Relaxed structures from a DFT study of interstitial Cu at the Σ19 (331)[1-10] symmetric tilt grain boundary in diamond-cubic Si

They can include metastable forms and reference structures, such as a clean host or a free molecule. Learned potentials proposed many of the starting structures, and made any amorphous part.

A periodic cell (CuSi156, charge +1), relaxed in r2SCAN:
157
Lattice="5.7745 8.3901 0 -5.7745 8.3901 0 0 0 32.5489" pbc="T T T"
Si -0.007 4.561 0.023
Si -1.932 5.894 0.024
Si 1.917 5.894 0.021
Si -1.932 12.952 0.023
Si 1.917 12.951 0.023
Si -0.007 14.285 0.021
Si -3.857 8.793 1.212
Si -0.007 8.793 1.212
Si 3.843 8.794 1.21
Si -1.932 7.522 1.673
Si 1.918 7.522 1.671
Si -0.007 15.912 1.671
Si -0.007 3.564 2.222
Si -1.932 11.954 2.222
Si 1.917 11.954 2.222
Si -3.857 10.657 2.618
Si -0.007 10.657 2.618
Si 3.842 10.657 2.617
Si -1.932 6.588 3.768
Si 1.918 6.588 3.766
Si -0.008 14.978 3.766
Si -0.007 5.253 3.92
Si -1.932 13.643 3.92
Si 1.917 13.644 3.92
Si -3.857 9.746 4.829
Si -0.007 9.746 4.829
Si 3.842 9.746 4.828
Si -0.007 0.038 5.199
Si -1.932 8.429 5.2
Si 1.918 8.428 5.199
Si -0.007 4.381 6.116
Si -1.932 12.772 6.116
Si 1.917 12.772 6.116
Si -1.932 3.072 6.451
Si 1.918 3.072 6.453
Si -0.007 11.462 6.452
Si -1.932 7.528 7.36
Si 1.918 7.528 7.359
Si -0.007 15.918 7.359
Si -3.857 6.196 7.643
Si -0.007 6.196 7.643
Si 3.842 6.196 7.643
Si -3.857 10.586 8.65
Si -0.007 10.586 8.65
Si 3.842 10.586 8.648
Si -0.007 0.864 8.934
Si -1.932 9.254 8.935
Si 1.918 9.255 8.934
Si -0.007 5.32 9.84
Si -1.932 13.711 9.841
Si 1.918 13.71 9.84
Si -1.932 4.01 10.175
Si 1.918 4.01 10.177
Si -0.007 12.4 10.177
Si -1.932 8.352 11.095
Si 1.918 8.355 11.094
Si -0.008 16.745 11.094
Si -3.859 7.036 11.462
Si -0.005 7.036 11.462
Si 3.842 7.037 11.463
Si -1.932 3.136 12.37
Si 1.917 3.137 12.373
Si -0.007 11.527 12.373
Si -0.007 1.802 12.53
Si -1.932 10.194 12.527
Si 1.918 10.192 12.53
Si -3.861 6.123 13.674
Si -0.003 6.123 13.674
Si 3.843 6.128 13.677
Si -1.932 4.831 14.061
Si 1.923 4.826 14.07
Si -0.012 13.217 14.07
Si -0.011 0.874 14.629
Si -1.932 9.249 14.618
Si 1.922 9.264 14.629
Si -3.859 7.987 15.079
Si -0.005 7.986 15.079
Si 3.842 7.987 15.09
Si -0.012 2.5 16.283
Si -1.932 3.844 16.258
Si 1.918 3.825 16.27
Si -1.932 10.88 16.26
Si 1.923 10.889 16.283
Si -0.006 12.216 16.27
Si -3.882 7.986 17.458
Si 0.017 7.985 17.458
Si 3.842 7.988 17.467
Si -0.019 0.883 17.942
Si -1.932 9.269 17.939
Si 1.929 9.273 17.942
Si -1.932 4.816 18.472
Si 1.969 4.78 18.484
Si -0.057 13.171 18.484
Si -3.929 6.095 18.856
Si 0.066 6.095 18.856
Si 3.843 6.141 18.897
Cu -1.931 7.24 19.477
Si -0.013 1.813 20.036
Si 1.924 10.203 20.036
Si -1.932 10.201 20.058
Si 1.914 3.136 20.215
Si -1.932 3.156 20.204
Si -0.002 11.526 20.215
Si -3.881 7.035 21.123
Si 0.018 7.035 21.123
Si 3.843 7.036 21.114
Si 1.93 8.376 21.48
Si 5.755 8.376 21.48
Si -1.932 8.402 21.558
Si -1.932 4.01 22.404
Si 1.921 4.016 22.408
Si -0.01 12.406 22.408
Si -0.012 5.319 22.748
Si -1.932 13.72 22.747
Si 1.923 13.709 22.748
Si -0.007 0.864 23.65
Si -1.932 9.274 23.72
Si 1.918 9.254 23.65
Si -3.868 10.599 23.945
Si 0.005 10.599 23.945
Si 3.843 10.588 23.937
Si -3.86 6.197 24.946
Si -0.003 6.197 24.946
Si 3.843 6.198 24.947
Si 1.919 7.532 25.231
Si -0.008 15.922 25.231
Si -1.932 7.518 25.252
Si -1.932 3.073 26.137
Si 1.917 3.076 26.145
Si -0.006 11.466 26.145
Si -0.009 4.385 26.477
Si -1.932 12.777 26.477
Si 1.919 12.775 26.477
Si -0.007 0.04 27.392
Si -1.932 8.43 27.405
Si 1.918 8.43 27.392
Si -3.858 9.748 27.767
Si -0.006 9.748 27.767
Si 3.843 9.749 27.763
Si -0.007 5.255 28.674
Si -1.932 13.646 28.674
Si 1.917 13.645 28.674
Si -1.932 6.588 28.833
Si 1.918 6.59 28.826
Si -0.007 14.98 28.826
Si -3.857 10.659 29.978
Si -0.007 10.659 29.978
Si 3.842 10.658 29.976
Si -0.008 3.565 30.373
Si -1.932 11.956 30.373
Si 1.918 11.956 30.373
Si -1.932 7.523 30.926
Si 1.918 7.523 30.921
Si -0.007 15.913 30.921
Si -3.857 8.794 31.384
Si -0.007 8.794 31.384
Si 3.843 8.794 31.382

A periodic cell (CuSi156, charge +1), relaxed in r2SCAN:
157
Lattice="5.7745 8.3901 0 -5.7745 8.3901 0 0 0 32.5489" pbc="T T T"
Si -3.77 8.796 1.12
Si 0.08 8.796 1.12
Si 3.93 8.796 1.123
Si -1.845 7.525 1.578
Si 2.005 7.525 1.583
Si 0.08 15.915 1.583
Si 0.079 3.567 2.131
Si -1.845 11.957 2.131
Si 2.005 11.957 2.131
Si -3.77 10.66 2.526
Si 0.08 10.66 2.526
Si 3.93 10.66 2.529
Si -1.845 6.59 3.671
Si 2.005 6.591 3.678
Si 0.08 14.982 3.678
Si 0.08 5.256 3.83
Si -1.845 13.647 3.83
Si 2.005 13.647 3.83
Si -3.771 9.75 4.737
Si 0.082 9.75 4.737
Si 3.93 9.75 4.741
Si -5.694 8.432 5.112
Si -1.845 8.432 5.099
Si 2.005 8.432 5.112
Si 0.078 4.386 6.027
Si -1.845 12.778 6.027
Si 2.007 12.776 6.027
Si -1.845 3.074 6.367
Si 2.004 3.078 6.358
Si 0.081 11.468 6.358
Si -1.845 7.52 7.252
Si 2.006 7.534 7.273
Si 0.079 15.924 7.273
Si -3.773 6.199 7.558
Si 0.084 6.199 7.558
Si 3.93 6.2 7.557
Si -3.781 10.601 8.559
Si 0.092 10.601 8.559
Si 3.93 10.59 8.567
Si -1.845 9.277 8.784
Si 0.08 0.865 8.853
Si 2.006 9.255 8.853
Si 0.076 5.321 9.756
Si -1.845 13.722 9.757
Si 2.01 13.711 9.756
Si -1.845 4.012 10.1
Si 2.008 4.018 10.097
Si 0.077 12.409 10.097
Si -1.845 8.403 10.944
Si -5.707 8.378 11.023
Si 2.017 8.378 11.023
Si -3.794 7.038 11.381
Si 0.104 7.038 11.381
Si 3.93 7.038 11.39
Si 2.001 3.138 12.289
Si -1.845 3.158 12.3
Si 0.085 11.528 12.289
Si -1.845 10.203 12.446
Si 0.074 1.815 12.468
Si 2.012 10.205 12.468
Cu -1.844 7.259 13.04
Si -3.841 6.098 13.646
Si 0.152 6.098 13.646
Si 3.93 6.144 13.608
Si -1.845 4.819 14.031
Si 2.055 4.784 14.02
Si 0.03 13.174 14.02
Si 0.069 0.886 14.562
Si -1.845 9.274 14.566
Si 2.016 9.276 14.562
Si -3.795 7.988 15.046
Si 0.104 7.988 15.046
Si 3.929 7.991 15.037
Si 0.075 2.503 16.221
Si -1.845 3.847 16.245
Si 2.004 3.83 16.234
Si -1.845 10.886 16.244
Si 2.01 10.893 16.221
Si 0.082 12.22 16.234
Si -3.772 7.991 17.426
Si 0.082 7.991 17.426
Si 3.929 7.99 17.414
Si 0.076 0.878 17.875
Si -1.845 9.253 17.886
Si 2.009 9.268 17.875
Si -1.845 4.835 18.442
Si 2.01 4.831 18.434
Si 0.075 13.221 18.434
Si -3.773 6.127 18.831
Si 0.083 6.127 18.831
Si 3.93 6.133 18.828
Si 0.08 1.806 19.974
Si -1.845 10.199 19.977
Si 2.004 10.196 19.974
Si -1.845 3.14 20.134
Si 2.004 3.141 20.131
Si 0.081 11.531 20.131
Si -3.772 7.04 21.042
Si 0.082 7.04 21.042
Si 3.929 7.041 21.041
Si -5.696 8.359 21.411
Si -1.845 8.356 21.409
Si 2.005 8.359 21.411
Si -1.845 4.014 22.329
Si 2.005 4.014 22.328
Si 0.08 12.404 22.328
Si 0.08 5.324 22.664
Si -1.845 13.715 22.663
Si 2.004 13.714 22.664
Si 0.079 0.869 23.57
Si -1.845 9.258 23.569
Si 2.005 9.259 23.57
Si -3.77 10.59 23.854
Si 0.079 10.59 23.854
Si 3.929 10.59 23.856
Si -3.77 6.2 24.861
Si 0.08 6.2 24.861
Si 3.929 6.2 24.861
Si -1.845 7.532 25.144
Si 2.004 7.532 25.145
Si 0.079 15.922 25.145
Si -1.845 3.076 26.053
Si 2.005 3.075 26.052
Si 0.079 11.466 26.052
Si 0.08 4.385 26.388
Si -1.846 12.775 26.388
Si 2.004 12.775 26.388
Si -5.695 8.432 27.305
Si -1.845 8.432 27.304
Si 2.005 8.432 27.305
Si -3.77 9.749 27.674
Si 0.079 9.749 27.674
Si 3.929 9.749 27.676
Si 0.08 5.257 28.585
Si -1.845 13.647 28.584
Si 2.004 13.647 28.585
Si -1.845 6.591 28.736
Si 2.004 6.591 28.738
Si 0.079 14.981 28.738
Si -3.77 10.66 29.886
Si 0.079 10.66 29.886
Si 3.929 10.66 29.887
Si 0.08 3.566 30.282
Si -1.845 11.956 30.282
Si 2.004 11.956 30.282
Si -1.845 7.524 30.831
Si 2.005 7.524 30.833
Si 0.079 15.914 30.833
Si -3.77 8.796 31.292
Si 0.08 8.796 31.292
Si 3.929 8.796 31.294
Si 0.08 4.563 32.481
Si -1.845 5.896 32.48
Si 2.004 5.896 32.483
Si -1.845 12.953 32.481
Si 2.004 12.953 32.481
Si 0.08 14.287 32.483

A periodic cell (CuSi156, charge +1), relaxed in r2SCAN:
157
Lattice="5.7745 8.3901 0 -5.7745 8.3901 0 0 0 32.5489" pbc="T T T"
Si -0.005 4.554 -0.002
Si -1.93 5.887 -0.002
Si 1.92 5.887 -0.002
Si -1.93 12.944 -0.002
Si 1.92 12.944 -0.002
Si -0.005 14.277 -0.002
Si -3.854 8.787 1.187
Si -0.004 8.787 1.187
Si 3.845 8.786 1.187
Si -1.929 7.515 1.647
Si 1.92 7.515 1.648
Si -0.004 15.905 1.648
Si -0.005 3.557 2.198
Si -1.93 11.947 2.197
Si 1.92 11.947 2.197
Si 3.845 10.65 2.594
Si -3.854 10.65 2.594
Si -0.004 10.65 2.593
Si -1.929 6.582 3.743
Si 1.92 6.581 3.743
Si -0.005 14.972 3.743
Si -0.005 5.247 3.896
Si -1.93 13.637 3.896
Si 1.92 13.637 3.894
Si -3.854 9.74 4.806
Si -0.004 9.74 4.805
Si 3.845 9.739 4.806
Si -0.004 0.031 5.177
Si -1.929 8.422 5.175
Si 1.92 8.421 5.176
Si -0.005 4.375 6.093
Si -1.929 12.766 6.092
Si 1.92 12.766 6.09
Si -1.93 3.066 6.429
Si 1.92 3.066 6.429
Si -0.004 11.456 6.428
Si -1.929 7.523 7.335
Si 1.919 7.521 7.336
Si -0.005 15.911 7.337
Si -3.853 6.189 7.617
Si -0.006 6.188 7.621
Si 3.844 6.189 7.621
Si -3.854 10.581 8.628
Si -0.003 10.582 8.625
Si 3.843 10.578 8.627
Si -0.005 0.86 8.911
Si 1.919 9.246 8.912
Si -1.928 9.251 8.909
Si -0.005 5.312 9.82
Si -1.931 13.704 9.819
Si 1.922 13.7 9.813
Si -1.928 4.001 10.158
Si 1.919 4.002 10.159
Si -0.005 12.395 10.154
Si 1.918 8.344 11.072
Si -1.922 8.356 11.07
Si -0.011 16.741 11.071
Si -3.852 7.043 11.415
Si -0.007 7.026 11.443
Si 3.844 7.027 11.444
Si -1.935 3.111 12.353
Si 1.92 3.137 12.359
Si -0.002 11.528 12.351
Si 0.004 1.788 12.521
Si -1.928 10.195 12.507
Si 1.911 10.177 12.513
Si -3.868 6.126 13.625
Si -0.001 6.126 13.662
Si 3.842 6.122 13.657
Si -1.935 4.832 14.031
Si 1.92 4.822 14.061
Si -0.01 13.213 14.058
Si -0.035 0.87 14.629
Si -1.899 9.28 14.61
Si 1.918 9.251 14.611
Si -3.831 8.018 15.037
Si -0.004 7.976 15.083
Si 3.831 7.969 15.085
Si 0.018 2.512 16.273
Si -1.958 3.814 16.273
Si 1.932 3.854 16.273
Cu -3.06 6.034 16.274
Si -1.928 10.895 16.273
Si 1.896 10.866 16.273
Si -0.001 12.237 16.273
Si -3.832 8.019 17.509
Si -0.004 7.977 17.463
Si 3.831 7.969 17.461
Si -0.035 0.87 17.917
Si -1.899 9.281 17.936
Si 1.918 9.251 17.935
Si -1.935 4.832 18.514
Si 1.92 4.822 18.485
Si -0.01 13.213 18.488
Si -3.868 6.126 18.921
Si -0.001 6.126 18.884
Si 3.842 6.123 18.889
Si 0.004 1.788 20.025
Si -1.928 10.195 20.039
Si 1.911 10.177 20.033
Si -1.935 3.111 20.193
Si 1.92 3.137 20.187
Si -0.002 11.528 20.195
Si -3.852 7.044 21.131
Si -0.007 7.027 21.103
Si 3.844 7.027 21.102
Si 1.918 8.344 21.474
Si -1.922 8.356 21.476
Si -0.011 16.741 21.476
Si -1.928 4.001 22.388
Si 1.919 4.002 22.387
Si -0.005 12.396 22.392
Si -0.005 5.312 22.726
Si -1.931 13.704 22.727
Si 1.922 13.701 22.733
Si -0.005 0.86 23.635
Si 1.918 9.246 23.633
Si -1.928 9.251 23.637
Si -3.854 10.581 23.918
Si -0.003 10.582 23.921
Si 3.843 10.578 23.918
Si -3.853 6.189 24.929
Si -0.006 6.188 24.925
Si 3.844 6.189 24.925
Si -1.929 7.523 25.21
Si 1.919 7.521 25.21
Si -0.005 15.911 25.209
Si -1.93 3.066 26.116
Si 1.92 3.066 26.117
Si -0.004 11.457 26.118
Si -0.005 4.375 26.453
Si -1.929 12.766 26.453
Si 1.92 12.766 26.456
Si -0.004 0.031 27.369
Si -1.929 8.422 27.37
Si 1.92 8.421 27.37
Si -3.854 9.74 27.74
Si -0.004 9.74 27.741
Si 3.845 9.739 27.739
Si -0.005 5.247 28.65
Si -1.93 13.637 28.65
Si 1.92 13.637 28.652
Si -1.929 6.582 28.803
Si 1.92 6.581 28.803
Si -0.005 14.972 28.803
Si 3.845 10.65 29.952
Si -3.854 10.65 29.952
Si -0.005 10.65 29.953
Si -0.005 3.557 30.348
Si -1.93 11.947 30.349
Si 1.92 11.947 30.349
Si -1.929 7.515 30.898
Si 1.92 7.515 30.898
Si -0.005 15.905 30.898
Si -3.854 8.786 31.358
Si -0.004 8.787 31.359
Si 3.845 8.786 31.358

A periodic cell (CuSi156, charge +1), relaxed in r2SCAN:
157
Lattice="5.7745 8.3901 0 -5.7745 8.3901 0 0 0 32.5489" pbc="T T T"
Si -3.86 8.793 1.171
Si -0.011 8.793 1.171
Si 3.839 8.793 1.171
Si -1.935 7.521 1.631
Si 1.914 7.522 1.631
Si -0.011 15.912 1.631
Si -0.01 3.564 2.181
Si -1.936 11.954 2.18
Si 1.914 11.954 2.181
Si -3.86 10.657 2.578
Si -0.011 10.657 2.576
Si 3.839 10.657 2.577
Si -1.935 6.588 3.727
Si 1.914 6.589 3.726
Si -0.01 14.979 3.727
Si -0.01 5.254 3.88
Si -1.936 13.644 3.877
Si 1.914 13.644 3.879
Si -3.86 9.746 4.79
Si -0.011 9.747 4.788
Si 3.839 9.747 4.79
Si -0.011 0.038 5.161
Si -1.935 8.428 5.16
Si 1.914 8.429 5.159
Si -0.01 4.383 6.077
Si -1.935 12.773 6.073
Si 1.915 12.773 6.076
Si -1.935 3.073 6.413
Si 1.915 3.073 6.413
Si -0.011 11.464 6.411
Si -1.934 7.528 7.32
Si 1.913 7.53 7.319
Si -0.01 15.919 7.321
Si -3.859 6.196 7.604
Si -0.01 6.196 7.605
Si 3.838 6.197 7.6
Si -3.858 10.586 8.612
Si -0.012 10.59 8.609
Si 3.839 10.589 8.611
Si -0.01 0.868 8.894
Si -1.934 9.254 8.896
Si 1.913 9.259 8.892
Si -0.01 5.321 9.804
Si -1.936 13.709 9.796
Si 1.916 13.712 9.802
Si -1.934 4.01 10.142
Si 1.913 4.01 10.143
Si -0.01 12.404 10.137
Si -1.934 8.352 11.056
Si 1.907 8.365 11.054
Si -0.004 16.75 11.054
Si -3.859 7.036 11.427
Si -0.009 7.035 11.427
Si 3.837 7.052 11.397
Si -1.934 3.146 12.343
Si 1.922 3.12 12.338
Si -0.013 11.537 12.334
Si -0.018 1.797 12.505
Si -1.925 10.185 12.497
Si 1.913 10.204 12.489
Si -3.857 6.131 13.64
Si -0.015 6.136 13.645
Si 3.854 6.136 13.607
Si -1.935 4.831 14.045
Si 1.92 4.842 14.016
Si -0.004 13.221 14.041
Si 0.022 0.88 14.613
Si -1.933 9.26 14.595
Si 1.883 9.29 14.592
Si 3.818 8.031 15.017
Si -3.846 7.977 15.069
Si -0.011 7.986 15.067
Cu 3.037 6.043 16.232
Si -0.033 2.521 16.258
Si 1.943 3.822 16.261
Si -1.947 3.863 16.257
Si -1.911 10.874 16.257
Si 1.913 10.903 16.257
Si -0.014 12.245 16.257
Si -3.85 7.977 17.444
Si -0.014 7.985 17.447
Si 3.812 8.022 17.488
Si 0.014 0.876 17.9
Si -1.936 9.26 17.919
Si 1.882 9.288 17.919
Si -1.935 4.83 18.469
Si 1.92 4.839 18.5
Si -0.005 13.22 18.472
Si -3.857 6.131 18.873
Si -0.014 6.134 18.868
Si 3.852 6.133 18.904
Si -0.021 1.794 20.008
Si -1.927 10.185 20.017
Si 1.913 10.202 20.023
Si -1.935 3.144 20.17
Si 1.918 3.118 20.177
Si -0.014 11.535 20.178
Si -3.859 7.035 21.086
Si -0.009 7.034 21.087
Si 3.837 7.05 21.114
Si -1.934 8.352 21.458
Si 1.907 8.363 21.459
Si -0.005 16.748 21.46
Si -1.935 4.009 22.371
Si 1.911 4.007 22.372
Si -0.011 12.402 22.376
Si -0.011 5.32 22.709
Si -1.938 13.707 22.716
Si 1.915 13.711 22.71
Si -0.011 0.867 23.619
Si -1.934 9.253 23.617
Si 1.912 9.258 23.62
Si -3.859 10.585 23.903
Si -0.013 10.589 23.904
Si 3.838 10.588 23.902
Si -3.86 6.195 24.908
Si -0.01 6.195 24.908
Si 3.837 6.196 24.913
Si -1.935 7.528 25.193
Si 1.913 7.529 25.194
Si -0.011 15.917 25.192
Si -1.936 3.072 26.1
Si 1.914 3.072 26.101
Si -0.011 11.463 26.102
Si -0.011 4.382 26.436
Si -1.936 12.772 26.44
Si 1.914 12.773 26.437
Si -0.011 0.037 27.352
Si -1.935 8.428 27.353
Si 1.914 8.429 27.354
Si -3.86 9.745 27.723
Si -0.011 9.747 27.724
Si 3.839 9.746 27.723
Si -0.011 5.253 28.633
Si -1.936 13.644 28.635
Si 1.914 13.644 28.634
Si -1.936 6.588 28.786
Si 1.914 6.588 28.787
Si -0.011 14.978 28.786
Si -3.861 10.656 29.935
Si -0.011 10.657 29.936
Si 3.839 10.657 29.936
Si -0.011 3.563 30.332
Si -1.936 11.954 30.332
Si 1.914 11.954 30.332
Si -1.935 7.521 30.882
Si 1.914 7.522 30.882
Si -0.011 15.912 30.882
Si -3.86 8.793 31.342
Si -0.011 8.793 31.342
Si 3.839 8.793 31.342
Si -0.011 4.56 32.531
Si -1.936 5.893 32.531
Si 1.914 5.894 32.531
Si -1.936 12.95 32.531
Si 1.914 12.95 32.531
Si -0.011 14.283 32.531

A periodic cell (CuSi156, charge +1), relaxed in r2SCAN:
157
Lattice="5.7745 8.3901 0 -5.7745 8.3901 0 0 0 32.5489" pbc="T T T"
Si -0.006 4.555 0.003
Si -1.931 5.888 0.003
Si 1.919 5.888 0.003
Si -1.931 12.945 0.003
Si 1.918 12.945 0.003
Si -0.007 14.278 0.003
Si -3.856 8.787 1.192
Si -0.006 8.788 1.192
Si 3.844 8.788 1.192
Si -1.931 7.516 1.652
Si 1.919 7.516 1.652
Si -0.006 15.906 1.652
Si -0.006 3.558 2.201
Si -1.931 11.948 2.202
Si 1.918 11.948 2.202
Si -3.856 10.651 2.599
Si -0.006 10.651 2.598
Si 3.843 10.652 2.597
Si -1.931 6.583 3.748
Si 1.919 6.583 3.747
Si -0.007 14.973 3.748
Si -0.006 5.249 3.898
Si -1.931 13.638 3.901
Si 1.918 13.638 3.9
Si -3.856 9.74 4.811
Si -0.006 9.741 4.811
Si 3.844 9.742 4.809
Si -0.007 0.033 5.181
Si -1.931 8.423 5.182
Si 1.919 8.424 5.18
Si -0.006 4.377 6.094
Si -1.931 12.767 6.098
Si 1.919 12.767 6.097
Si -1.931 3.068 6.432
Si 1.918 3.067 6.434
Si -0.006 11.457 6.434
Si -1.931 7.522 7.342
Si 1.92 7.524 7.34
Si -0.007 15.913 7.341
Si -3.857 6.19 7.625
Si -0.005 6.191 7.621
Si 3.843 6.19 7.626
Si -3.858 10.58 8.632
Si -0.006 10.583 8.632
Si 3.845 10.584 8.63
Si -0.008 0.858 8.917
Si -1.931 9.252 8.915
Si 1.92 9.253 8.913
Si -0.005 5.312 9.817
Si -1.931 13.704 9.825
Si 1.917 13.706 9.823
Si -1.931 4.007 10.158
Si 1.921 4.003 10.164
Si -0.007 12.395 10.163
Si -1.938 8.353 11.075
Si 1.926 8.358 11.075
Si -0.007 16.736 11.077
Si -3.857 7.029 11.448
Si -0.004 7.046 11.418
Si 3.842 7.029 11.448
Si -1.928 3.14 12.356
Si 1.912 3.113 12.358
Si -0.007 11.529 12.364
Si -0.016 1.789 12.518
Si -1.922 10.181 12.526
Si 1.92 10.198 12.511
Si -0.02 6.129 13.629
Si -3.859 6.125 13.661
Si 3.848 6.129 13.666
Si 1.914 4.835 14.037
Si -1.937 4.824 14.062
Si -0.006 13.214 14.066
Si -0.008 0.864 14.616
Si -1.961 9.263 14.634
Si 1.951 9.283 14.614
Si 0.016 8.023 15.039
Si -3.869 7.971 15.09
Si 3.845 7.979 15.088
Si -0.03 2.477 16.278
Si -1.926 3.849 16.278
Si 1.891 3.815 16.281
Cu 0.793 6.035 16.259
Si -1.907 10.904 16.278
Si 1.921 10.896 16.278
Si 0.006 12.246 16.278
Si -3.867 7.971 17.465
Si 0.019 8.017 17.51
Si 3.846 7.978 17.468
Si -0.006 0.863 17.939
Si -1.958 9.26 17.921
Si 1.951 9.281 17.941
Si -1.936 4.824 18.493
Si 1.914 4.833 18.52
Si -0.006 13.214 18.49
Si -3.858 6.124 18.894
Si -0.019 6.127 18.925
Si 3.848 6.128 18.889
Si -0.014 1.788 20.037
Si -1.921 10.178 20.029
Si 1.921 10.196 20.044
Si -1.927 3.139 20.199
Si 1.915 3.112 20.198
Si -0.006 11.528 20.191
Si -3.857 7.029 21.107
Si -0.004 7.044 21.136
Si 3.842 7.028 21.108
Si -1.937 8.352 21.481
Si 1.926 8.357 21.48
Si -0.007 16.735 21.479
Si -1.931 4.006 22.397
Si 1.921 4.001 22.392
Si -0.007 12.393 22.392
Si -0.004 5.311 22.737
Si -1.93 13.703 22.73
Si 1.918 13.705 22.731
Si -0.007 0.857 23.638
Si -1.931 9.251 23.64
Si 1.921 9.252 23.642
Si -3.857 10.579 23.924
Si -0.006 10.582 23.923
Si 3.845 10.582 23.925
Si -3.856 6.189 24.929
Si -0.004 6.19 24.934
Si 3.843 6.189 24.929
Si -1.931 7.521 25.213
Si 1.92 7.523 25.215
Si -0.007 15.912 25.214
Si -1.93 3.067 26.123
Si 1.918 3.067 26.122
Si -0.006 11.457 26.121
Si -0.006 4.376 26.461
Si -1.931 12.766 26.458
Si 1.919 12.767 26.458
Si -0.006 0.032 27.374
Si -1.931 8.422 27.373
Si 1.919 8.423 27.375
Si -3.856 9.74 27.744
Si -0.006 9.741 27.744
Si 3.844 9.741 27.745
Si -0.006 5.248 28.656
Si -1.931 13.638 28.654
Si 1.919 13.638 28.655
Si -1.931 6.582 28.807
Si 1.919 6.583 28.808
Si -0.006 14.972 28.808
Si -3.856 10.651 29.956
Si -0.006 10.651 29.957
Si 3.844 10.651 29.957
Si -0.006 3.558 30.354
Si -1.931 11.948 30.353
Si 1.918 11.948 30.353
Si -1.931 7.516 30.903
Si 1.919 7.516 30.903
Si -0.006 15.906 30.903
Si -3.856 8.787 31.363
Si -0.006 8.787 31.363
Si 3.844 8.787 31.363

A periodic cell (CuSi156, charge +1), relaxed in r2SCAN:
157
Lattice="5.7745 8.3901 0 -5.7745 8.3901 0 0 0 32.5489" pbc="T T T"
Si -0.008 4.565 0.027
Si -1.933 5.898 0.027
Si 1.917 5.898 0.027
Si -1.932 12.955 0.027
Si 1.917 12.955 0.025
Si -0.008 14.288 0.026
Si -3.857 8.797 1.216
Si -0.007 8.797 1.215
Si 3.842 8.797 1.215
Si -1.932 7.525 1.676
Si 1.917 7.526 1.676
Si -0.008 15.916 1.676
Si -0.008 3.568 2.225
Si -1.932 11.958 2.225
Si 1.917 11.958 2.224
Si -3.857 10.661 2.621
Si -0.008 10.661 2.621
Si 3.842 10.661 2.621
Si -1.933 6.591 3.771
Si 1.917 6.591 3.771
Si -0.008 14.981 3.771
Si -0.008 5.257 3.924
Si -1.933 13.647 3.924
Si 1.917 13.646 3.923
Si -3.857 9.749 4.833
Si -0.008 9.75 4.833
Si 3.842 9.75 4.833
Si -0.008 0.041 5.203
Si -1.932 8.431 5.204
Si 1.917 8.431 5.204
Si -0.009 4.384 6.121
Si -1.932 12.775 6.121
Si 1.917 12.774 6.119
Si -1.934 3.074 6.457
Si 1.917 3.076 6.455
Si -0.007 11.464 6.457
Si -1.934 7.53 7.363
Si 1.917 7.532 7.365
Si -0.007 15.921 7.363
Si -3.858 6.196 7.648
Si -0.008 6.199 7.647
Si 3.841 6.199 7.647
Si -3.858 10.58 8.651
Si -0.007 10.588 8.655
Si 3.84 10.588 8.655
Si -0.012 0.865 8.94
Si -1.929 9.255 8.941
Si 1.916 9.255 8.943
Si -0.019 5.329 9.848
Si -1.922 13.72 9.848
Si 1.916 13.709 9.844
Si 1.917 4.03 10.146
Si -1.935 4.007 10.188
Si -0.006 12.397 10.188
Si -1.934 8.346 11.097
Si 1.916 8.358 11.104
Si -0.008 16.736 11.096
Si -3.859 7.033 11.468
Si -0.005 7.037 11.479
Si 3.837 7.037 11.478
Si 1.916 3.143 12.339
Si -1.941 3.149 12.39
Si -0.002 11.539 12.39
Si -0.026 1.791 12.537
Si -1.917 10.181 12.537
Si 1.916 10.189 12.547
Si -3.859 6.132 13.677
Si -0.02 6.125 13.69
Si 3.852 6.125 13.69
Si -1.941 4.83 14.095
Si 1.916 4.851 14.117
Si -0.002 13.22 14.095
Si -0.06 0.839 14.645
Si -1.882 9.229 14.646
Cu -3.858 10.67 14.623
Si 1.917 9.274 14.65
Si -3.858 7.976 15.117
Si 0.032 7.958 15.143
Si 3.802 7.958 15.143
Si -0.018 2.514 16.319
Si -1.942 3.855 16.299
Si -1.924 10.904 16.319
Si 1.916 10.892 16.309
Si 0 12.245 16.299
Si 1.916 3.921 16.375
Si -3.859 7.987 17.494
Si -0.004 7.995 17.515
Si 3.835 7.996 17.515
Si -0.004 0.873 17.958
Si -1.94 9.263 17.958
Si 1.915 9.277 17.971
Si -1.934 4.829 18.514
Si -0.008 13.219 18.514
Si 1.917 4.853 18.593
Si -3.858 6.128 18.91
Si -0.022 6.139 18.931
Si 3.855 6.139 18.931
Si -0.011 1.806 20.058
Si -1.93 10.196 20.058
Si 1.917 10.2 20.069
Si -1.933 3.145 20.219
Si 1.917 3.131 20.243
Si -0.008 11.535 20.219
Si -3.858 7.04 21.125
Si -0.01 7.045 21.142
Si 3.843 7.045 21.142
Si -1.936 8.361 21.5
Si 1.916 8.362 21.504
Si -0.006 16.751 21.5
Si -1.933 4.015 22.417
Si 1.917 4.016 22.433
Si -0.009 12.405 22.417
Si -0.01 5.325 22.76
Si -1.932 13.715 22.76
Si 1.917 13.716 22.752
Si -0.007 0.871 23.661
Si -1.934 9.261 23.661
Si 1.917 9.26 23.664
Si -0.008 10.592 23.946
Si 3.842 10.592 23.946
Si -3.858 10.591 23.956
Si -3.858 6.201 24.95
Si -0.008 6.202 24.957
Si 3.842 6.201 24.957
Si -1.933 7.534 25.236
Si 1.917 7.534 25.239
Si -0.008 15.924 25.236
Si -1.933 3.077 26.145
Si -0.008 11.467 26.145
Si 1.917 3.078 26.151
Si -0.008 4.387 26.484
Si -1.932 12.777 26.484
Si 1.917 12.778 26.479
Si -0.007 0.043 27.397
Si -1.933 8.434 27.397
Si 1.917 8.433 27.399
Si -3.857 9.751 27.771
Si -0.008 9.751 27.768
Si 3.842 9.751 27.768
Si -0.008 5.258 28.68
Si -1.932 13.649 28.68
Si 1.917 13.649 28.677
Si -1.933 6.593 28.831
Si 1.917 6.593 28.832
Si -0.008 14.984 28.831
Si -3.857 10.661 29.983
Si -0.008 10.661 29.98
Si 3.842 10.661 29.98
Si -0.008 3.568 30.377
Si -1.932 11.958 30.377
Si 1.917 11.959 30.375
Si -1.932 7.526 30.926
Si 1.917 7.526 30.927
Si -0.007 15.916 30.926
Si -3.857 8.798 31.388
Si -0.007 8.797 31.387
Si 3.842 8.797 31.387
